Relaxed crystal structures

TiP2 (P4/nmm), relaxed in r2SCAN:
{"group": "P4/nmm", "origin": 2, "cell": {"a": 3.379, "c": 7.501}, "sites": [["Ti", "2c", 0.25, 0.25, 0.2613], ["P", "2a", 0.75, 0.25, 0], ["P", "2c", 0.25, 0.25, 0.6034]]}
